Relaxed surfaces of Ag2SiS3 (P21/c)

Miller indices refer to the conventional cell with roughly a = 6.7 Å, b = 6.7 Å, c = 13.4 Å, beta = 118.6°. A slab's termination, or an adsorbate's site, needn't be the most stable one. Unless it was free, the lattice is the bulk crystal's, which may come from another functional.

A (001) slab (8 Ag, 12 S and 4 Si atoms), relaxed in r2SCAN:
24
Lattice="6.6395 0 0 0 6.6546 0 0 0 26.0257" pbc="T T F"
Ag 3.259 3.21 8.072
S 1.404 1.666 8.282
S 5.02 4.815 8.259
Ag 0.564 3.914 9.065
S 4.47 1.134 9.93
Si 2.29 1.046 10.082
Si 4.341 5.623 10.072
S 2.179 5.538 10.311
Ag 5.869 2.545 11.485
S 5.301 4.97 11.834
S 1.648 1.966 11.856
Ag 0.145 0.162 13.049
Ag 3.374 3.489 12.977
S 4.857 1.643 14.191
S 1.871 5.293 14.17
Ag 4.29 5.873 14.541
S 1.34 2.211 15.715
Si 1.229 4.374 15.944
Si 5.817 2.295 15.954
S 5.688 4.461 16.096
Ag 2.955 0.587 16.961
S 2.115 4.994 17.744
S 5.139 1.488 17.766
Ag 0.26 6.537 17.953
